Relaxed surfaces of Ir2Zn2B (Cmcm)

Miller indices refer to the conventional cell with roughly a = 2.8 Å, b = 26.6 Å, c = 10.2 Å. A slab's termination, or an adsorbate's site, needn't be the most stable one. Unless it was free, the lattice is the bulk crystal's, which may come from another functional.

A (010) slab (6 B, 12 Ir and 12 Zn atoms), relaxed in r2SCAN:
30
Lattice="2.8177 0 0 0 10.176 0 0 0 26.975" pbc="T T F"
Zn 0 0.894 7.316
Zn 0 4.194 7.316
Zn 0 7.632 8.658
Ir 1.409 2.544 8.885
Ir 1.409 5.425 9.061
Ir 1.409 9.839 9.061
B 0 1.089 9.817
B 0 3.999 9.817
Zn 0 6.32 11.148
Zn 0 8.944 11.148
Ir 1.409 1.116 11.509
Ir 1.409 3.972 11.509
B 0 2.544 12.416
Ir 1.409 7.632 12.968
Zn 0 0 13.487
Zn 0 5.088 13.487
Ir 1.409 2.544 14.007
B 0 7.632 14.559
Ir 1.409 6.204 15.466
Ir 1.409 9.06 15.466
Zn 0 1.232 15.827
Zn 0 3.856 15.827
B 0 6.177 17.158
B 0 9.087 17.158
Ir 1.409 0.337 17.914
Ir 1.409 4.751 17.914
Ir 1.409 7.632 18.09
Zn 0 2.544 18.317
Zn 0 5.982 19.659
Zn 0 9.282 19.659

A (021) slab (12 B, 24 Ir and 24 Zn atoms), relaxed in r2SCAN with the first 28 atoms held:
60
Lattice="2.8177 0 0 -1.4088 16.6968 0 0 0 29.9876" pbc="T T F"
Ir 0 14.457 11.519
Zn 1.409 9.264 11.907
Ir 0 11.543 11.947
B 0 5.36 12.139
B 0 2.401 12.557
B 1.409 13.131 12.583
Ir 1.409 6.839 12.759
Ir 1.409 3.991 13.147
Ir 1.409 1.137 13.529
Zn 1.409 15.576 13.587
Zn 1.409 10.995 14.159
Ir 0 13.35 14.171
Zn 0 8.43 14.34
Zn 0 5.702 14.76
Zn 0 3.101 15.228
Zn 0 0.5 15.696
Zn 1.409 14.468 16.116
Ir 1.409 9.549 16.284
Zn 0 11.903 16.296
Ir 1.409 5.065 16.927
Zn 0 7.323 16.868
Ir 1.409 2.211 17.308
Ir 0 16.06 17.697
B 0 3.801 17.899
B 0 9.768 17.873
B 0 0.842 18.317
Ir 1.409 11.355 18.509
Zn 0 13.634 18.548
Zn 1.409 14.161 7.373
Zn 1.409 11.014 7.748
Zn 0 5.544 8.069
Zn 0 1.087 8.248
Ir 1.409 3.302 8.327
Zn 1.409 7.918 8.314
Ir 0 15.614 8.92
Ir 0 12.698 9.179
Ir 0 9.838 9.572
B 0 3.54 9.838
B 1.409 14.311 9.856
B 1.409 11.33 10.254
Ir 1.409 5.161 10.467
Zn 0 7.416 10.549
Ir 1.409 2.224 10.918
Zn 0 0.033 11.009
Ir 1.409 8.48 18.899
Zn 0 6.144 19.113
Ir 1.409 3.979 19.592
Zn 1.409 15.441 19.922
Ir 1.409 1.014 19.974
B 0 11.453 20.215
B 0 2.612 20.628
B 0 8.48 20.718
Ir 1.409 12.976 20.877
Ir 1.409 6.955 21.15
Ir 1.409 10.065 21.24
Ir 1.409 2.757 22.152
Zn 0 4.962 22.164
Zn 0 14.837 22.157
Zn 0 0.53 22.396
Zn 0 11.68 22.68

A (041) slab (12 B, 24 Ir and 24 Zn atoms), relaxed in r2SCAN with the first 35 atoms held:
60
Lattice="2.8177 0 0 -1.4088 24.2784 0 0 0 29.2511" pbc="T T F"
B 1.409 13.03 11.364
Zn 1.409 6.751 11.686
Zn 1.409 15.748 11.851
Zn 0 0.466 12.017
B 1.409 18.466 12.339
Ir 0 20.162 12.367
Ir 0 8.778 12.648
Zn 0 4.392 12.708
B 1.409 10.379 12.741
Ir 0 13.744 12.902
Zn 1.409 22.311 13.32
Ir 1.409 2.168 13.479
Ir 0 17.596 13.676
Zn 0 6.773 14.257
Ir 0 11.138 14.274
B 1.409 12.846 14.346
Zn 1.409 15.486 14.481
Zn 1.409 20.013 14.626
Zn 0 0.262 14.77
B 0 2.902 14.905
Ir 1.409 4.61 14.977
Zn 1.409 8.975 14.994
Ir 0 22.43 15.575
Ir 0 13.58 15.772
Zn 1.409 17.715 15.931
Ir 1.409 2.004 16.349
B 0 5.369 16.51
Zn 1.409 11.356 16.543
Ir 1.409 6.97 16.603
Ir 0 19.865 16.884
B 1.409 21.561 16.912
Zn 1.409 15.282 17.234
Zn 0 0 17.4
Zn 0 8.997 17.565
B 0 2.718 17.887
Zn 1.409 19.694 7.197
Ir 0 17.767 8.114
Zn 1.409 15.68 8.688
Zn 1.409 22.567 8.952
Zn 1.409 12.125 9.066
B 1.409 18.589 9.43
Ir 0 20.351 9.399
Ir 0 13.975 10.092
Zn 1.409 9.273 10.464
Ir 0 17.738 10.872
B 1.409 21.084 10.944
Ir 0 22.697 11.092
Ir 0 11.302 11.268
Ir 1.409 4.387 17.92
Ir 0 17.328 18.162
B 1.409 18.94 18.307
Ir 0 22.296 18.387
Zn 0 6.337 18.801
Ir 1.409 1.592 19.003
Ir 0 19.682 19.849
B 1.409 21.443 19.827
Zn 1.409 17.464 20.299
Zn 0 0.082 20.604
Ir 0 22.259 21.145
Zn 1.409 20.33 22.056

A (031) slab (24 B, 48 Ir and 48 Zn atoms), relaxed in r2SCAN with the first 82 atoms held:
120
Lattice="2.8177 0 0 0 40.4091 0 0 0 32.4083" pbc="T T F"
Ir 1.409 39.735 11.372
Zn 1.409 16.981 11.968
Ir 1.409 30.592 11.97
B 0 35.346 12.06
Zn 1.409 10.061 12.182
Ir 1.409 37.022 12.321
Zn 1.409 23.501 12.354
Ir 0 14.781 12.476
B 1.409 19.578 12.465
Zn 0 1.201 12.603
Ir 0 21.26 12.771
Ir 1.409 27.822 12.97
Zn 1.409 7.472 13.138
B 0 29.505 13.277
Ir 1.409 34.301 13.265
Ir 0 12.06 13.42
Zn 0 25.581 13.387
Zn 0 39.021 13.56
B 1.409 13.736 13.681
Zn 0 4.995 13.827
Ir 0 18.49 13.771
Zn 0 32.101 13.773
Ir 1.409 2.685 14.285
Ir 0 9.347 14.37
B 1.409 21.801 14.393
Zn 1.409 16.361 14.537
Zn 0 36.565 14.537
B 1.409 10.92 14.682
Ir 0 23.374 14.705
Ir 1.409 30.036 14.79
Zn 0 27.727 15.248
Zn 0 0.621 15.302
Ir 0 14.231 15.303
B 1.409 18.986 15.393
Zn 0 34.11 15.515
Zn 0 7.14 15.688
Ir 0 20.662 15.654
B 0 3.217 15.798
Ir 1.409 38.829 15.81
Zn 1.409 25.249 15.937
Ir 1.409 4.899 16.104
Ir 0 11.461 16.304
Zn 0 31.52 16.472
B 1.409 13.144 16.61
Ir 0 17.941 16.599
Zn 1.409 9.22 16.721
Ir 1.409 36.108 16.754
Zn 1.409 22.66 16.893
B 0 37.784 17.015
Ir 1.409 2.13 17.105
Zn 1.409 15.74 17.106
Zn 1.409 29.043 17.161
Ir 0 26.734 17.619
B 0 5.441 17.727
Ir 1.409 33.395 17.703
Zn 0 0 17.871
Zn 1.409 20.205 17.871
Ir 1.409 7.014 18.039
B 0 34.968 18.015
Ir 0 13.675 18.123
Zn 1.409 11.366 18.581
Zn 1.409 24.669 18.635
Ir 1.409 38.28 18.637
B 0 2.625 18.727
Zn 1.409 17.749 18.849
Ir 1.409 4.301 18.988
Zn 1.409 31.189 19.021
Ir 0 22.469 19.143
B 1.409 27.265 19.132
Zn 0 8.889 19.27
Ir 0 28.948 19.438
Ir 1.409 35.51 19.637
Zn 1.409 15.16 19.805
Ir 1.409 1.58 19.932
B 0 37.192 19.944
Ir 0 19.748 20.087
Zn 0 33.269 20.054
Zn 0 6.299 20.227
B 1.409 21.423 20.348
Ir 0 26.178 20.438
Zn 0 39.789 20.44
Ir 0 17.035 21.037
Zn 0 37.319 7.132
Ir 1.409 35.282 7.76
Zn 0 33.13 7.971
Zn 0 26.628 8.947
B 0 35.892 9.184
Zn 0 39.886 9.24
Ir 1.409 31.465 9.405
Ir 1.409 37.632 9.41
Ir 1.409 28.489 10.047
Zn 0 23.654 10.064
B 0 30.14 10.247
Zn 1.409 21.243 10.306
Ir 1.409 34.834 10.486
Ir 0 19.105 11.016
Ir 1.409 25.729 10.976
B 0 38.152 11.043
Zn 0 32.766 11.22
B 0 27.351 11.326
B 1.409 29.512 21.047
Zn 0 3.335 21.117
B 1.409 18.626 21.371
Ir 0 31.101 21.44
Ir 1.409 37.673 21.391
Zn 1.409 24.091 21.472
Ir 0 21.943 21.891
B 1.409 26.691 22.027
Zn 0 35.563 22.126
Zn 1.409 33.213 22.337
Ir 0 28.399 22.367
Ir 0 19.166 23.006
Zn 1.409 16.916 23.174
B 1.409 20.916 23.213
Ir 0 25.654 23.245
Zn 1.409 30.319 23.466
Zn 1.409 23.746 24.403
Zn 1.409 27.388 24.461
Ir 0 21.584 24.617
Zn 1.409 19.547 25.267
